Relaxed point defects in SnZn2S4 (I-4)

Each is one defect in a periodic cell, named by the atoms that it adds and removes. Nearby atoms may have rearranged, and its site needn't be the most stable one. Unless it was free, the lattice is the bulk crystal's, which may come from another functional.

Cu in place of one Zn atom (CuS32Sn8Zn15, charge -1), relaxed in r2SCAN:
56
Lattice="-10.7468 0 0 0 -10.7468 0 -5.3734 -5.3734 10.8552" pbc="T T T"
Sn -10.747 -10.742 0.011
Sn -5.377 -10.738 0.003
Zn -2.686 -8.053 0.007
Sn -0.005 -5.367 0.004
Zn -8.061 -2.689 0.005
S -9.334 -9.408 1.438
S -3.955 -9.42 1.439
S -6.787 -6.7 1.422
S -1.407 -6.706 1.439
S -9.333 -4.043 1.436
S -3.959 -4.044 1.43
S -6.785 -1.329 1.435
S -1.412 -1.338 1.428
Zn -5.375 -8.053 2.712
Zn -10.723 -2.664 2.741
Zn -5.371 -2.69 2.719
Zn -10.771 -8.082 2.753
S -9.421 -11.994 4.004
S -4.024 -12.03 3.999
S -12.08 -9.499 4.013
S -6.72 -9.452 4.005
S -9.395 -6.656 4
S -4.035 -6.648 3.998
S -12.097 -4.081 4.004
S -6.719 -4.097 3.997
Sn -8.088 -13.399 5.392
Cu -10.753 -10.757 5.413
Zn -5.374 -10.749 5.427
Sn -13.407 -8.085 5.397
Zn -10.748 -5.376 5.426
Zn -5.375 -5.372 5.429
Sn -13.408 -13.4 5.462
Sn -8.094 -8.081 5.466
S -9.511 -9.406 6.844
S -9.469 -4.012 6.846
S -11.989 -12.092 6.852
S -6.651 -12.108 6.857
S -4.1 -9.383 6.851
S -12.026 -6.731 6.858
S -6.642 -6.729 6.861
S -4.103 -4.017 6.858
Zn -13.416 -10.769 8.082
Zn -8.086 -10.722 8.084
Zn -13.436 -5.371 8.12
Zn -8.06 -5.369 8.113
S -12.087 -14.706 9.42
S -6.72 -14.714 9.429
S -14.781 -12.141 9.423
S -9.4 -12.149 9.423
S -12.103 -9.344 9.42
S -6.718 -9.345 9.414
S -14.781 -6.776 9.43
S -9.406 -6.771 9.427
Sn -10.747 -10.742 10.845
Zn -8.056 -8.065 10.848
Zn -13.442 -13.431 10.85

Cu in place of one Zn atom (CuS32Sn8Zn15, charge +1, atomic moments summing to 1.5 μB), relaxed in r2SCAN:
56
Lattice="-10.7468 0 0 0 -10.7468 0 -5.3734 -5.3734 10.8552" pbc="T T T"
Sn -5.384 -10.745 0.002
Zn -8.061 -8.058 -0.001
Sn -5.373 -5.369 0.016
Zn -2.688 -2.685 0.008
S -9.321 -9.435 1.43
S -3.958 -9.425 1.437
S -6.8 -6.698 1.439
S -1.416 -6.69 1.414
S -9.332 -4.034 1.437
S -3.945 -4.048 1.447
S -6.797 -1.337 1.442
S -1.416 -1.31 1.434
Zn -5.382 -8.061 2.698
Zn -10.737 -8.048 2.651
Zn -10.758 -2.677 2.698
Zn -5.365 -2.688 2.706
S -4.021 -12.006 3.991
S -6.737 -9.481 3.99
S -12.033 -9.43 4.038
S -9.419 -6.646 3.986
S -4.036 -6.644 3.984
S -12.095 -4.094 3.989
S -6.731 -4.09 3.999
S -9.474 -12.01 4.09
Sn -2.686 -13.427 5.417
Cu -10.795 -10.727 5.436
Zn -5.377 -10.746 5.43
Sn -8.064 -8.049 5.404
Sn -2.708 -8.039 5.436
Zn -10.756 -5.369 5.433
Zn -5.377 -5.371 5.429
Sn -8.048 -13.444 5.463
S -11.96 -12.12 6.846
S -9.497 -9.453 6.809
S -6.637 -12.099 6.877
S -4.085 -9.406 6.86
S -12.012 -6.737 6.865
S -6.652 -6.746 6.863
S -9.48 -4.023 6.871
S -4.1 -4.007 6.86
Zn -8.066 -10.752 8.143
Zn -13.388 -10.748 8.117
Zn -13.436 -5.375 8.132
Zn -8.059 -5.378 8.137
S -12.088 -14.707 9.417
S -6.714 -14.703 9.414
S -9.419 -12.153 9.428
S -14.763 -12.143 9.411
S -12.068 -9.328 9.423
S -6.721 -9.322 9.408
S -14.787 -6.789 9.412
S -9.415 -6.793 9.421
Sn -5.373 -10.732 10.839
Zn -13.436 -8.058 10.848
Sn -5.373 -5.37 10.84
Zn -8.065 -13.434 10.852

Cu in place of one Zn atom (CuS32Sn8Zn15, charge -3), relaxed in r2SCAN:
56
Lattice="-10.7468 0 0 0 -10.7468 0 -5.3734 -5.3734 10.8552" pbc="T T T"
Sn -10.69 -10.836 0.253
Sn -5.311 -5.471 0.251
S -4.001 -9.385 1.403
S -1.429 -6.677 1.398
S -9.375 -4.013 1.405
S -6.803 -1.305 1.401
S -9.211 -9.227 1.526
S -7.036 -6.853 1.536
S -3.815 -3.845 1.53
S -1.636 -1.471 1.531
Zn -5.503 -8.105 2.69
Zn -10.729 -7.986 2.714
Zn -10.839 -2.706 2.717
Zn -5.319 -2.592 2.693
S -9.478 -12.025 3.969
S -12.048 -9.437 3.972
S -4.097 -6.685 3.963
S -6.692 -4.032 3.959
S -4.042 -11.958 4.076
S -6.722 -9.511 4.095
S -9.413 -6.592 4.071
S -12.095 -4.129 4.091
Sn -8.102 -13.381 5.367
Cu -10.751 -10.729 5.38
Sn -2.668 -8.069 5.368
Zn -5.392 -5.357 5.386
Sn -13.417 -13.387 5.468
Zn -5.365 -10.734 5.54
Sn -8.108 -8.077 5.467
Zn -10.737 -5.361 5.529
S -11.997 -12.063 6.841
S -9.521 -9.41 6.839
S -6.647 -6.706 6.836
S -4.117 -4.027 6.834
S -6.676 -12.126 6.865
S -4.059 -9.347 6.88
S -12.049 -6.744 6.866
S -9.433 -3.98 6.876
Zn -8.136 -10.77 8.109
Zn -13.353 -10.708 8.143
Zn -13.496 -5.422 8.134
Zn -7.994 -5.313 8.156
S -12.126 -14.714 9.369
S -9.396 -12.209 9.366
S -14.812 -12.109 9.361
S -6.75 -9.343 9.37
S -14.779 -6.834 9.387
S -9.43 -6.731 9.364
S -6.647 -14.772 9.493
S -12.024 -9.402 9.492
Sn -10.771 -16.094 10.825
Zn -13.486 -13.419 10.777
Zn -8.036 -13.439 10.764
Sn -5.395 -10.72 10.824
Zn -13.408 -8.084 10.771
Zn -8.094 -8.044 10.778

Cu in place of one Zn atom (CuS32Sn8Zn15, charge +2, atomic moments summing to 0.8 μB), relaxed in r2SCAN:
56
Lattice="-10.7468 0 0 0 -10.7468 0 -5.3734 -5.3734 10.8552" pbc="T T T"
Sn -5.382 -10.745 0.002
Zn -8.06 -8.057 0.004
Zn -2.687 -8.063 0.002
Sn -5.372 -5.369 0.02
Zn -2.691 -2.685 0.013
S -9.313 -9.445 1.428
S -3.956 -9.425 1.442
S -6.805 -6.694 1.446
S -1.42 -6.686 1.42
S -9.331 -4.033 1.441
S -6.799 -1.334 1.445
S -1.421 -1.305 1.435
S -3.941 -4.051 1.455
Zn -10.732 -8.053 2.632
Zn -5.385 -8.063 2.693
Zn -10.758 -2.67 2.688
Zn -5.364 -2.688 2.701
S -4.021 -12 3.99
S -6.737 -9.485 3.994
S -12.013 -9.44 4.038
S -9.427 -6.645 3.982
S -4.038 -6.645 3.986
S -12.089 -4.094 3.988
S -6.729 -4.092 3.998
S -9.48 -11.994 4.085
Sn -2.686 -13.426 5.415
Zn -5.377 -10.747 5.435
Sn -8.07 -8.046 5.403
Sn -2.698 -8.043 5.433
Zn -10.753 -5.369 5.437
Zn -5.377 -5.37 5.43
Sn -8.057 -13.442 5.456
Cu -10.8 -10.737 5.452
S -9.511 -9.451 6.813
S -11.956 -12.13 6.86
S -6.642 -12.1 6.878
S -4.086 -9.402 6.862
S -6.647 -6.752 6.865
S -12.006 -6.738 6.869
S -9.484 -4.02 6.877
S -4.104 -3.999 6.865
Zn -8.07 -10.751 8.134
Zn -13.388 -10.746 8.11
Zn -13.436 -5.373 8.118
Zn -8.059 -5.383 8.124
S -12.094 -14.705 9.416
S -6.719 -14.701 9.406
S -9.413 -12.157 9.432
S -14.757 -12.146 9.41
S -12.071 -9.326 9.423
S -6.728 -9.319 9.408
S -14.78 -6.791 9.408
S -9.412 -6.797 9.419
Sn -5.373 -10.732 10.839
Sn -5.375 -5.37 10.835
Zn -13.436 -8.059 10.853
